Relaxed point defects in SiZn2AlPSe4 (I-4)

Each is one defect in a periodic cell, named by the atoms that it adds and removes. Nearby atoms may have rearranged, and its site needn't be the most stable one. Unless it was free, the lattice is the bulk crystal's, which may come from another functional.

One interstitial Zn atom (Al16P16Se64Si16Zn33, charge +1, atomic moments summing to 0.3 μB), loosely relaxed in r2SCAN:
145
Lattice="10.8384 0 0 0 10.8384 0 2.7096 2.7096 27.6397" pbc="T T T"
P 6.685 6.813 1.248
P 1.266 1.393 1.262
P 6.676 1.368 1.26
P 4.146 4.051 1.263
P 9.57 4.076 1.263
P 1.26 6.8 1.271
P 4.153 9.479 1.27
P 9.563 9.471 1.251
Si 5.359 2.653 2.54
Si 10.889 2.788 2.539
Zn 2.716 5.436 2.516
Zn 8.21 5.532 2.483
Zn 2.699 10.845 2.511
Zn 8.036 10.755 2.484
Si 5.408 8.123 2.56
Si 10.845 8.161 2.558
Se 9.495 1.389 3.926
Se 6.76 4.054 3.922
Se 3.968 1.546 4
Se 1.436 3.899 4.001
Se 3.981 6.979 3.974
Se 9.42 7.025 3.992
Se 1.44 9.299 3.971
Se 6.828 9.263 3.996
Zn 10.911 5.531 5.18
Zn 5.339 10.763 5.182
Zn 8.128 2.726 5.383
Zn 5.358 5.527 5.367
Zn 10.914 10.756 5.367
Se 3.986 4.031 6.75
Se 6.744 1.325 6.809
Se 1.433 1.417 6.753
Se 9.512 4.124 6.811
Se 1.423 6.844 6.762
Se 6.839 6.873 6.769
Se 3.993 9.441 6.762
Se 9.418 9.416 6.766
Al 2.707 5.444 8.221
Al 10.847 8.126 8.236
Al 5.404 8.157 8.237
Al 2.711 10.84 8.223
Al 10.899 2.675 8.263
Al 5.353 2.771 8.262
Al 8.074 5.49 8.261
Al 8.182 10.796 8.261
Se 4.114 1.293 9.678
Se 9.541 1.302 9.671
Se 6.708 4.149 9.667
Se 1.296 4.16 9.673
Se 4.121 6.714 9.675
Se 9.541 6.705 9.687
Se 1.29 9.573 9.671
Se 6.708 9.586 9.683
Zn 2.703 2.731 11.129
Zn 8.126 2.732 11.132
Zn 2.703 8.145 11.116
Zn 8.122 8.149 11.126
Se 6.602 1.356 12.432
Se 12.018 1.354 12.435
Se 4.234 4.1 12.438
Se 9.654 4.1 12.437
Se 6.599 6.774 12.433
Se 12.018 6.774 12.433
Se 4.233 9.515 12.433
Se 9.653 9.517 12.437
Zn 2.706 5.441 13.841
Zn 8.125 5.441 13.844
Zn 2.711 10.857 13.839
Zn 8.128 10.857 13.843
Si 5.42 2.729 13.859
Si 10.839 2.727 13.86
Si 5.417 8.146 13.857
Si 10.84 8.147 13.858
Se 4.041 1.538 15.248
Se 4.038 6.957 15.249
Se 9.46 6.957 15.248
Se 6.793 9.339 15.249
Se 12.215 9.341 15.25
Se 9.459 1.538 15.25
Se 6.794 3.92 15.253
Se 12.212 3.922 15.251
Zn 5.417 5.443 16.615
Zn 10.836 5.443 16.618
Zn 5.417 10.86 16.615
Zn 10.837 10.86 16.616
Se 3.985 4.017 17.999
Se 9.403 4.018 18.001
Se 6.855 6.857 18.002
Se 12.275 6.858 18.003
Se 3.984 9.437 18.002
Se 9.404 9.437 18.002
Se 6.854 12.275 18.002
Se 12.272 12.276 18.002
Al 5.418 2.728 19.454
Al 10.836 2.727 19.455
Al 2.71 5.435 19.454
Al 8.127 5.434 19.455
Al 5.418 8.146 19.455
Al 10.838 8.146 19.456
Al 2.708 10.855 19.455
Al 8.127 10.854 19.455
Se 6.708 4.159 20.903
Se 12.128 4.161 20.901
Se 4.128 6.711 20.901
Se 9.547 6.71 20.899
Se 6.708 9.578 20.902
Se 12.128 9.579 20.903
Se 4.129 12.13 20.9
Se 9.547 12.129 20.901
Zn 2.704 2.721 22.313
Zn 8.122 2.718 22.316
Zn 2.704 8.14 22.316
Zn 8.122 8.136 22.314
Se 4.243 4.124 23.634
Se 9.664 4.127 23.627
Se 6.581 6.738 23.633
Se 11.997 6.736 23.626
Se 4.25 9.544 23.631
Se 9.665 9.539 23.63
Se 6.576 12.157 23.63
Se 11.997 12.163 23.628
Si 5.408 2.72 25.032
Si 10.829 2.726 25.027
Si 5.417 8.142 25.032
Si 10.833 8.137 25.027
Zn 2.698 5.433 25.064
Zn 8.123 5.429 25.065
Zn 8.116 10.841 25.061
Zn 2.705 10.859 25.059
P 6.751 3.985 26.331
P 12.165 3.993 26.338
P 4.076 6.874 26.33
P 9.499 6.868 26.337
P 6.751 9.404 26.344
P 12.174 9.409 26.321
P 4.072 12.296 26.342
P 9.493 12.287 26.319
Si 8.123 2.713 27.604
Si 13.536 2.728 27.622
Zn 5.416 5.433 27.601
Zn 10.833 5.433 27.624
Si 2.708 8.147 27.606
Si 8.131 8.135 27.621
Zn 5.412 10.853 27.621
Zn 10.836 10.852 27.587

One interstitial Al atom (Al17P16Se64Si16Zn32, charge +3), relaxed in r2SCAN:
145
Lattice="10.8384 0 0 0 10.8384 0 2.7096 2.7096 27.6397" pbc="T T T"
P 6.671 1.357 1.247
P 9.578 4.03 1.248
P 6.687 6.76 1.237
P 9.56 9.465 1.237
P 1.266 1.358 1.26
P 4.143 4.03 1.261
P 1.24 6.775 1.277
P 4.167 9.452 1.276
Zn 8.011 5.274 2.437
Zn 8.238 10.953 2.439
Si 5.395 2.674 2.544
Si 10.855 2.716 2.546
Zn 2.694 5.394 2.5
Si 5.365 8.024 2.509
Si 10.883 8.205 2.511
Zn 2.717 10.836 2.5
Se 9.501 6.8 3.943
Se 6.741 9.435 3.944
Se 3.983 1.539 3.979
Se 9.429 1.594 3.987
Se 6.817 3.799 3.988
Se 1.425 3.855 3.981
Se 3.985 6.963 3.993
Se 1.424 9.27 3.994
Zn 5.308 5.287 5.159
Zn 10.936 10.945 5.159
Zn 10.936 5.278 5.442
Al 8.121 8.119 5.391
Zn 5.306 10.959 5.447
Se 1.409 1.4 6.746
Se 6.842 1.461 6.747
Se 9.391 3.948 6.744
Se 3.985 4.006 6.747
Se 1.453 6.825 6.732
Se 3.941 9.42 6.733
Se 6.75 6.725 6.785
Se 9.483 9.52 6.786
Al 5.39 2.726 8.236
Al 10.838 2.681 8.234
Al 2.71 5.401 8.225
Al 2.684 10.846 8.226
Al 8.217 5.33 8.281
Al 10.914 8.027 8.279
Al 5.317 8.22 8.28
Al 8.017 10.919 8.283
Se 1.278 4.133 9.647
Se 4.109 1.278 9.651
Se 9.528 1.258 9.664
Se 6.699 4.156 9.66
Se 4.118 6.701 9.654
Se 9.531 6.703 9.677
Se 1.27 9.549 9.653
Se 6.7 9.545 9.676
Zn 2.687 2.705 11.132
Zn 8.107 2.707 11.158
Zn 2.691 8.125 11.168
Zn 8.112 8.12 11.196
Se 6.573 1.327 12.409
Se 11.997 1.33 12.408
Se 4.215 4.081 12.41
Se 9.641 4.085 12.412
Se 6.567 6.74 12.417
Se 11.992 6.744 12.412
Se 4.223 9.509 12.417
Se 9.646 9.509 12.421
Si 5.394 2.705 13.842
Si 10.819 2.704 13.843
Zn 2.683 5.411 13.829
Zn 8.103 5.41 13.833
Zn 2.682 10.842 13.83
Zn 8.102 10.843 13.833
Si 5.395 8.125 13.851
Si 10.82 8.122 13.852
Se 4.019 1.517 15.231
Se 9.44 1.518 15.231
Se 6.774 3.888 15.23
Se 12.195 3.889 15.231
Se 4.017 6.931 15.231
Se 9.437 6.932 15.231
Se 6.777 9.313 15.231
Se 12.197 9.313 15.232
Zn 5.391 5.405 16.598
Zn 10.811 5.404 16.598
Zn 5.39 10.828 16.598
Zn 10.81 10.828 16.599
Se 3.965 3.976 17.98
Se 9.385 3.976 17.981
Se 6.84 6.821 17.976
Se 12.259 6.82 17.977
Se 3.966 9.396 17.98
Se 9.385 9.395 17.98
Se 6.841 12.241 17.977
Se 12.26 12.242 17.977
Al 5.408 2.692 19.426
Al 10.827 2.692 19.427
Al 2.695 5.4 19.426
Al 8.114 5.4 19.426
Al 5.407 8.11 19.425
Al 10.826 8.11 19.426
Al 2.694 10.819 19.426
Al 8.114 10.819 19.425
Se 6.688 4.135 20.881
Se 12.108 4.136 20.881
Se 4.127 6.665 20.878
Se 9.545 6.665 20.878
Se 6.687 9.554 20.879
Se 12.106 9.554 20.88
Se 4.129 12.083 20.876
Se 9.547 12.083 20.878
Zn 2.704 2.691 22.235
Zn 8.12 2.69 22.238
Zn 2.701 8.111 22.237
Zn 8.117 8.109 22.237
Se 4.244 4.086 23.606
Se 9.664 4.084 23.6
Se 6.58 6.712 23.605
Se 11.999 6.714 23.6
Se 4.245 9.506 23.601
Se 9.659 9.506 23.601
Se 6.581 12.13 23.602
Se 12.006 12.132 23.601
Si 5.417 2.69 24.989
Si 10.834 2.688 24.984
Zn 2.704 5.405 25.011
Zn 8.122 5.395 25.012
Si 5.408 8.109 24.989
Si 10.829 8.111 24.984
Zn 2.71 10.822 25.011
Zn 8.117 10.815 25.012
P 6.756 3.955 26.31
P 12.173 3.96 26.3
P 4.074 6.843 26.312
P 9.495 6.837 26.302
P 6.744 9.379 26.313
P 12.172 9.383 26.298
P 4.084 12.258 26.313
P 9.496 12.252 26.3
Si 2.72 2.71 27.569
Zn 5.419 5.4 27.579
Zn 10.838 5.4 27.571
Si 8.111 8.092 27.568
Si 13.535 8.118 27.571
Zn 5.416 10.82 27.597
Zn 10.836 10.818 27.565
Si 8.135 13.523 27.572

One interstitial Al atom (Al17P16Se64Si16Zn32, charge +2, atomic moments summing to 0.4 μB), relaxed in r2SCAN:
145
Lattice="10.8384 0 0 0 10.8384 0 2.7096 2.7096 27.6397" pbc="T T T"
P 6.67 6.747 1.22
P 1.272 6.774 1.235
P 4.136 9.453 1.235
P 9.575 9.482 1.224
P 6.682 1.34 1.256
P 1.261 1.369 1.26
P 4.147 4.023 1.262
P 9.563 4.049 1.256
Si 5.403 2.664 2.548
Si 10.845 2.728 2.548
Zn 8.008 5.31 2.474
Zn 2.699 5.399 2.495
Si 5.35 8.032 2.466
Si 10.897 8.197 2.466
Zn 2.713 10.833 2.493
Zn 8.236 10.918 2.478
Se 3.995 1.524 3.979
Se 9.432 1.588 3.991
Se 6.816 3.804 3.991
Se 1.408 3.875 3.982
Se 9.449 6.791 4.009
Se 3.976 6.963 3.967
Se 1.435 9.268 3.964
Se 6.786 9.444 4.011
Zn 5.302 5.305 5.131
Zn 10.953 10.929 5.128
Zn 10.888 5.3 5.434
Zn 5.349 10.941 5.435
Al 8.119 8.118 5.451
Se 3.993 4.012 6.75
Se 1.445 6.816 6.744
Se 3.951 9.426 6.744
Se 1.407 1.393 6.751
Se 6.842 1.467 6.772
Se 9.392 3.938 6.771
Se 6.719 6.73 6.824
Se 9.517 9.514 6.819
Al 5.396 2.735 8.241
Al 10.836 2.669 8.239
Al 2.706 5.396 8.223
Al 2.691 10.846 8.223
Al 8.209 5.34 8.278
Al 10.926 8.039 8.29
Al 5.307 8.205 8.293
Al 8.028 10.902 8.276
Se 9.531 1.241 9.675
Se 4.114 1.281 9.653
Se 1.28 4.124 9.652
Se 6.701 4.163 9.676
Se 4.103 6.689 9.675
Se 9.535 6.703 9.682
Se 6.698 9.544 9.682
Se 1.287 9.558 9.673
Zn 2.691 2.698 11.122
Zn 8.109 2.697 11.127
Zn 2.69 8.122 11.156
Zn 8.113 8.122 11.179
Se 6.577 1.327 12.409
Se 12.002 1.326 12.411
Se 4.216 4.077 12.413
Se 9.641 4.074 12.409
Se 6.575 6.74 12.421
Se 11.994 6.742 12.418
Se 4.224 9.502 12.421
Se 9.648 9.506 12.425
Si 5.398 2.702 13.84
Si 10.821 2.7 13.84
Zn 2.688 5.407 13.828
Zn 8.109 5.398 13.827
Zn 2.684 10.836 13.83
Zn 8.103 10.842 13.83
Si 5.4 8.122 13.851
Si 10.82 8.118 13.852
Se 4.021 1.514 15.231
Se 9.442 1.516 15.231
Se 6.775 3.885 15.232
Se 12.196 3.887 15.231
Se 4.021 6.929 15.233
Se 9.438 6.925 15.231
Se 6.779 9.313 15.233
Se 12.196 9.311 15.236
Zn 5.393 5.402 16.597
Zn 10.811 5.401 16.596
Zn 5.391 10.827 16.596
Zn 10.81 10.827 16.597
Se 3.965 3.977 17.98
Se 9.383 3.976 17.979
Se 6.84 6.821 17.975
Se 12.258 6.822 17.973
Se 3.965 9.397 17.977
Se 9.384 9.397 17.979
Se 6.84 12.243 17.974
Se 12.259 12.243 17.975
Al 5.408 2.693 19.427
Al 10.826 2.693 19.427
Al 2.694 5.404 19.425
Al 8.115 5.403 19.426
Al 5.407 8.112 19.425
Al 10.826 8.112 19.426
Al 2.696 10.822 19.424
Al 8.113 10.822 19.425
Se 6.687 4.137 20.876
Se 12.109 4.136 20.877
Se 4.127 6.668 20.873
Se 9.544 6.669 20.875
Se 6.687 9.556 20.876
Se 12.107 9.558 20.874
Se 4.125 12.087 20.874
Se 9.544 12.085 20.873
Zn 2.7 2.693 22.249
Zn 8.115 2.689 22.245
Zn 2.7 8.114 22.244
Zn 8.114 8.11 22.248
Se 4.245 4.09 23.596
Se 9.657 4.083 23.589
Se 6.575 6.713 23.597
Se 12.001 6.72 23.589
Se 4.238 9.509 23.599
Se 9.664 9.504 23.592
Se 6.581 12.132 23.6
Se 11.994 12.137 23.594
Si 5.412 2.692 24.99
Si 10.831 2.698 24.987
Zn 2.706 5.413 25.007
Zn 8.117 5.392 25.009
Si 5.41 8.112 24.99
Si 10.828 8.107 24.986
Zn 2.698 10.828 25.013
Zn 8.125 10.815 25.012
P 6.752 3.959 26.307
P 12.171 3.981 26.284
P 4.073 6.845 26.307
P 9.495 6.822 26.285
P 6.76 9.371 26.297
P 12.167 9.384 26.297
P 4.065 12.271 26.299
P 9.496 12.256 26.298
Si 2.708 2.729 27.567
Zn 5.416 5.404 27.584
Zn 10.836 5.402 27.582
Si 8.119 8.077 27.565
Si 13.537 8.122 27.575
Zn 5.414 10.821 27.558
Zn 10.836 10.823 27.579
Si 8.129 13.523 27.574

One interstitial Si atom (Al16P16Se64Si17Zn32, charge +4), loosely relaxed in r2SCAN:
145
Lattice="10.8384 0 0 0 10.8384 0 2.7096 2.7096 27.6397" pbc="T T T"
P 6.696 6.772 1.243
P 9.562 9.489 1.249
P 1.276 1.375 1.277
P 6.671 1.361 1.275
P 4.15 4.042 1.276
P 9.589 4.053 1.272
P 1.238 6.777 1.304
P 4.179 9.478 1.302
Zn 7.992 5.272 2.44
Zn 2.705 5.403 2.517
Si 5.355 8.014 2.495
Si 10.9 8.242 2.499
Zn 2.72 10.855 2.524
Zn 8.266 10.984 2.454
Si 5.397 2.685 2.561
Si 10.865 2.734 2.56
Se 3.995 1.543 4.004
Se 9.431 1.62 4.005
Se 6.835 3.801 4.002
Se 1.432 3.877 4.001
Se 9.452 6.853 4.025
Se 3.997 6.984 4.008
Se 1.431 9.268 4.007
Se 6.81 9.401 4.025
Zn 5.313 5.288 5.126
Zn 10.959 10.97 5.12
Si 8.135 8.131 5.412
Zn 10.95 5.273 5.492
Zn 5.319 10.984 5.492
Se 1.47 6.831 6.739
Se 6.813 6.777 6.744
Se 3.956 9.43 6.74
Se 9.456 9.486 6.743
Se 1.406 1.388 6.753
Se 6.862 1.481 6.76
Se 9.403 3.941 6.76
Se 4.02 4.032 6.754
Al 2.733 5.404 8.241
Al 2.694 10.857 8.242
Al 5.407 2.745 8.257
Al 10.86 2.679 8.256
Al 8.261 5.318 8.313
Al 10.954 8.005 8.315
Al 5.313 8.258 8.316
Al 8.006 10.941 8.313
Se 9.55 1.249 9.674
Se 4.117 1.297 9.658
Se 1.312 4.125 9.66
Se 6.717 4.172 9.676
Se 4.147 6.703 9.661
Se 9.539 6.72 9.691
Se 6.729 9.541 9.693
Se 1.282 9.556 9.663
Zn 2.71 2.706 11.195
Zn 8.127 2.704 11.198
Zn 2.708 8.122 11.202
Zn 8.13 8.125 11.265
Se 6.586 1.326 12.421
Se 12.01 1.324 12.425
Se 4.25 4.096 12.422
Se 9.67 4.09 12.417
Se 6.584 6.734 12.441
Se 12.014 6.74 12.433
Se 4.242 9.514 12.428
Se 9.677 9.524 12.436
Si 5.42 2.715 13.862
Si 10.845 2.712 13.862
Zn 2.72 5.414 13.856
Zn 8.139 5.41 13.859
Si 5.417 8.134 13.873
Si 10.847 8.131 13.873
Zn 2.709 10.848 13.855
Zn 8.129 10.852 13.856
Se 4.045 1.526 15.244
Se 9.467 1.527 15.244
Se 6.799 3.897 15.246
Se 12.22 3.899 15.246
Se 4.043 6.94 15.249
Se 9.467 6.938 15.246
Se 6.799 9.325 15.245
Se 12.222 9.324 15.25
Zn 5.423 5.418 16.628
Zn 10.842 5.416 16.63
Zn 5.418 10.843 16.629
Zn 10.839 10.842 16.629
Se 3.98 3.993 17.991
Se 9.399 3.993 17.993
Se 6.863 6.846 17.988
Se 12.281 6.845 17.991
Se 3.98 9.415 17.991
Se 9.397 9.411 17.988
Se 6.863 12.264 17.991
Se 12.283 12.268 17.989
Al 5.422 2.711 19.437
Al 10.841 2.71 19.439
Al 2.712 5.419 19.438
Al 8.13 5.42 19.438
Al 5.422 8.13 19.436
Al 10.839 8.13 19.437
Al 2.709 10.839 19.438
Al 8.132 10.837 19.438
Se 6.699 4.157 20.897
Se 12.119 4.157 20.897
Se 4.144 6.682 20.894
Se 9.562 6.682 20.894
Se 6.697 9.577 20.894
Se 12.115 9.577 20.896
Se 4.145 12.099 20.892
Se 9.565 12.099 20.895
Zn 2.713 2.705 22.235
Zn 8.128 2.702 22.235
Zn 2.706 8.124 22.235
Zn 8.121 8.121 22.236
Se 4.251 4.101 23.625
Se 9.677 4.099 23.608
Se 6.584 6.731 23.627
Se 11.997 6.733 23.61
Se 4.254 9.523 23.609
Se 9.661 9.52 23.615
Se 6.583 12.147 23.612
Se 12.017 12.148 23.62
Si 5.427 2.706 24.998
Si 10.842 2.706 24.991
Zn 2.704 5.427 25.01
Zn 8.129 5.4 25.009
Si 5.407 8.128 24.998
Si 10.832 8.126 24.991
Zn 2.725 10.836 25.015
Zn 8.114 10.827 25.011
P 6.764 3.971 26.327
P 12.175 3.987 26.315
P 9.5 6.843 26.313
P 4.073 6.859 26.325
P 6.745 9.394 26.333
P 12.174 9.406 26.307
P 4.093 12.277 26.334
P 9.5 12.263 26.304
Si 2.726 2.737 27.575
Zn 5.422 5.419 27.587
Zn 10.838 5.417 27.598
Si 8.115 8.098 27.571
Si 13.531 8.137 27.574
Zn 5.417 10.835 27.619
Zn 10.842 10.841 27.571
Si 8.148 13.535 27.574

One interstitial Si atom (Al16P16Se64Si17Zn32, charge +3, atomic moments summing to 0.6 μB), loosely relaxed in r2SCAN:
145
Lattice="10.8384 0 0 0 10.8384 0 2.7096 2.7096 27.6397" pbc="T T T"
P 6.638 1.371 1.247
P 6.647 6.771 1.224
P 4.093 9.473 1.23
P 9.531 9.481 1.248
P 1.232 1.378 1.272
P 4.116 4.043 1.264
P 9.54 4.056 1.275
P 1.205 6.79 1.295
Si 5.284 8.038 2.445
Zn 8.197 10.961 2.445
Si 5.37 2.687 2.548
Zn 7.973 5.317 2.464
Zn 2.667 5.406 2.509
Si 10.848 8.225 2.533
Zn 2.689 10.852 2.507
Si 10.82 2.73 2.566
Se 6.661 9.386 3.836
Se 3.974 1.541 3.99
Se 9.416 1.574 4.01
Se 6.813 3.801 3.986
Se 1.396 3.875 3.993
Se 9.434 6.879 4.035
Se 3.957 6.971 3.982
Se 1.411 9.278 4.001
Zn 5.33 5.327 5.126
Zn 10.966 10.966 5.198
Si 8.123 8.306 5.439
Zn 5.338 10.935 5.414
Zn 10.945 5.317 5.487
Se 6.902 1.398 6.748
Se 4.063 4.018 6.748
Se 6.836 6.749 6.747
Se 3.989 9.416 6.748
Se 1.472 1.414 6.775
Se 9.434 3.946 6.774
Se 1.503 6.82 6.779
Se 9.682 9.514 6.931
Al 5.465 2.712 8.226
Al 2.781 5.383 8.242
Al 10.898 2.687 8.267
Al 8.266 5.337 8.298
Al 5.377 8.209 8.279
Al 2.749 10.849 8.253
Al 8.118 10.898 8.308
Al 11.028 8.022 8.385
Se 4.177 1.293 9.664
Se 9.586 1.277 9.706
Se 1.346 4.134 9.677
Se 6.751 4.145 9.669
Se 4.19 6.689 9.665
Se 9.582 6.687 9.711
Se 6.761 9.532 9.674
Se 1.381 9.561 9.737
Zn 2.75 2.702 11.166
Zn 8.161 2.714 11.189
Zn 2.783 8.109 11.201
Zn 8.156 8.112 11.207
Se 6.623 1.333 12.439
Se 12.05 1.331 12.439
Se 4.269 4.09 12.438
Se 9.694 4.096 12.44
Se 1.221 6.743 12.444
Se 9.688 9.509 12.435
Se 6.621 6.739 12.454
Se 4.289 9.511 12.452
Si 5.442 2.712 13.869
Si 10.867 2.709 13.866
Zn 2.745 5.41 13.872
Zn 8.161 5.41 13.871
Si 5.451 8.129 13.885
Si 10.869 8.127 13.865
Zn 2.739 10.838 13.86
Zn 8.155 10.839 13.861
Se 4.064 1.524 15.255
Se 9.485 1.523 15.251
Se 6.818 3.895 15.26
Se 12.239 3.894 15.258
Se 4.067 6.942 15.264
Se 9.49 6.943 15.252
Se 6.828 9.32 15.266
Se 12.239 9.318 15.253
Zn 5.435 5.411 16.629
Zn 10.856 5.413 16.624
Zn 5.435 10.837 16.626
Zn 10.853 10.834 16.621
Se 3.98 3.996 17.994
Se 9.4 4 17.992
Se 6.862 6.847 17.997
Se 12.279 6.848 17.996
Se 3.982 9.42 17.993
Se 9.402 9.417 17.99
Se 6.862 12.267 17.998
Se 12.28 12.266 17.995
Al 5.417 2.711 19.442
Al 10.835 2.711 19.438
Al 2.708 5.42 19.44
Al 8.128 5.419 19.442
Al 5.416 8.131 19.439
Al 10.834 8.131 19.441
Al 2.708 10.839 19.441
Al 8.129 10.837 19.44
Se 6.695 4.156 20.895
Se 12.111 4.158 20.891
Se 4.134 6.687 20.893
Se 9.553 6.686 20.894
Se 6.693 9.577 20.892
Se 12.112 9.577 20.893
Se 4.134 12.106 20.894
Se 9.554 12.105 20.892
Zn 2.693 2.706 22.247
Zn 8.114 2.7 22.25
Zn 2.693 8.123 22.248
Zn 8.11 8.121 22.248
Se 4.228 4.109 23.607
Se 9.651 4.107 23.603
Se 6.558 6.733 23.61
Se 11.98 6.736 23.607
Se 4.227 9.528 23.606
Se 9.644 9.527 23.605
Se 6.559 12.151 23.608
Se 11.981 12.152 23.605
Si 5.392 2.71 24.992
Si 10.814 2.711 24.989
Zn 2.683 5.424 25.013
Zn 8.1 5.409 25.009
Si 5.38 8.125 24.994
Si 10.806 8.129 24.99
Zn 2.679 10.834 25.011
Zn 8.094 10.828 25.013
P 6.725 3.982 26.31
P 12.146 3.988 26.31
P 9.468 6.85 26.298
P 4.04 6.864 26.321
P 6.713 9.395 26.313
P 12.143 9.401 26.309
P 4.039 12.283 26.303
P 9.468 12.275 26.298
Si 8.099 2.703 27.565
Si 13.526 2.729 27.577
Zn 5.382 5.419 27.588
Zn 10.805 5.426 27.584
Si 8.083 8.101 27.563
Si 13.501 8.136 27.588
Zn 5.354 10.832 27.577
Zn 10.802 10.841 27.57

Se in place of one Zn atom (Al16P16Se65Si16Zn31, charge +1, atomic moments summing to 0.6 μB), relaxed in r2SCAN:
144
Lattice="10.8384 0 0 0 10.8384 0 2.7096 2.7096 27.6397" pbc="T T T"
Si 5.393 0.043 0.013
Zn 8.124 2.726 0.005
Si 0.055 5.368 0.041
Se 8.413 7.871 0.273
P 1.319 1.416 1.315
P 6.679 1.39 1.299
P 4.094 4.003 1.322
P 9.573 4.045 1.314
P 1.283 6.795 1.297
P 4.146 9.472 1.284
P 9.755 9.635 1.335
P 6.515 6.583 1.367
Si 5.404 2.699 2.628
Si 10.848 2.713 2.622
Zn 2.703 5.417 2.59
Zn 8.127 5.372 2.624
Si 5.379 8.116 2.595
Si 10.893 8.143 2.625
Zn 2.723 10.838 2.577
Zn 8.108 10.854 2.559
Se 4.006 1.535 4.025
Se 9.438 1.535 4.005
Se 6.817 3.828 4.046
Se 1.4 3.878 4.027
Se 3.994 6.971 4.026
Se 9.434 6.994 3.981
Se 1.448 9.29 4.036
Se 6.83 9.262 3.96
Zn 5.422 5.417 5.338
Zn 10.829 5.433 5.34
Zn 5.429 10.824 5.324
Zn 10.847 10.832 5.345
Se 1.43 1.412 6.744
Se 6.85 1.398 6.739
Se 3.99 4.008 6.743
Se 9.403 4.01 6.738
Se 1.425 6.833 6.746
Se 6.847 6.834 6.739
Se 3.999 9.422 6.741
Se 9.41 9.422 6.743
Al 5.419 2.704 8.192
Al 10.835 2.711 8.194
Al 2.707 5.417 8.201
Al 8.125 5.42 8.2
Al 5.42 8.126 8.202
Al 10.836 8.129 8.203
Al 2.714 10.835 8.198
Al 8.131 10.834 8.203
Se 4.135 1.271 9.643
Se 9.554 1.274 9.643
Se 1.281 4.146 9.643
Se 6.7 4.145 9.639
Se 4.133 6.688 9.646
Se 9.552 6.688 9.646
Se 1.286 9.569 9.643
Se 6.705 9.564 9.647
Zn 2.705 2.706 11.047
Zn 8.124 2.709 11.047
Zn 2.709 8.129 11.05
Zn 8.128 8.126 11.052
Se 6.609 1.342 12.409
Se 12.027 1.341 12.408
Se 4.225 4.075 12.406
Se 9.644 4.076 12.406
Se 6.61 6.761 12.41
Se 12.031 6.763 12.41
Se 4.226 9.495 12.411
Se 9.644 9.495 12.409
Si 5.418 2.711 13.818
Si 10.837 2.711 13.818
Zn 2.712 5.419 13.812
Zn 8.129 5.418 13.812
Si 5.419 8.129 13.822
Si 10.838 8.13 13.821
Zn 2.709 10.84 13.813
Zn 8.128 10.839 13.812
Se 4.042 1.526 15.228
Se 9.461 1.526 15.227
Se 6.793 3.897 15.228
Se 12.212 3.899 15.227
Se 4.042 6.943 15.23
Se 9.461 6.942 15.227
Se 6.792 9.319 15.23
Se 12.211 9.319 15.229
Zn 5.418 5.42 16.569
Zn 10.836 5.42 16.568
Zn 5.415 10.842 16.57
Zn 10.835 10.843 16.569
Se 3.987 4.008 17.998
Se 9.403 4.007 17.993
Se 6.843 6.837 17.999
Se 12.265 6.838 17.992
Se 3.983 9.423 17.992
Se 9.4 9.425 17.988
Se 6.845 12.262 17.992
Se 12.268 12.261 17.989
Al 5.417 2.714 19.441
Al 10.836 2.714 19.432
Al 2.703 5.422 19.438
Al 8.127 5.421 19.44
Al 5.412 8.133 19.438
Al 10.832 8.134 19.43
Al 2.707 10.844 19.432
Al 8.124 10.843 19.431
Se 6.704 4.152 20.899
Se 12.11 4.158 20.895
Se 4.124 6.694 20.897
Se 9.556 6.693 20.895
Se 6.693 9.583 20.891
Se 12.107 9.583 20.886
Se 4.132 12.106 20.895
Se 9.558 12.105 20.886
Zn 2.693 8.147 22.249
Zn 8.109 8.128 22.25
Zn 2.698 2.71 22.256
Zn 8.137 2.703 22.26
Se 4.242 4.101 23.613
Se 9.677 4.104 23.626
Se 6.574 6.747 23.615
Se 4.224 9.534 23.626
Se 9.651 9.537 23.627
Se 6.604 12.151 23.626
Se 11.986 12.162 23.631
Se 12.002 6.774 23.667
Si 5.435 2.72 25.012
Si 10.858 2.739 25.046
Zn 8.116 5.42 25.03
Si 5.401 8.137 25.02
Si 10.756 8.125 25.035
Zn 2.735 10.93 25.027
Zn 2.714 5.415 25.056
Zn 8.114 10.812 25.074
P 6.751 3.998 26.322
P 4.092 6.844 26.331
P 12.28 9.329 26.277
P 6.73 9.388 26.338
P 4.106 12.31 26.338
P 9.424 12.357 26.296
P 12.187 4.009 26.355
P 9.46 6.846 26.353
Si 2.802 2.81 27.611
Zn 5.425 5.414 27.637
Si 8.019 8.052 27.627
Zn 5.417 10.847 27.633
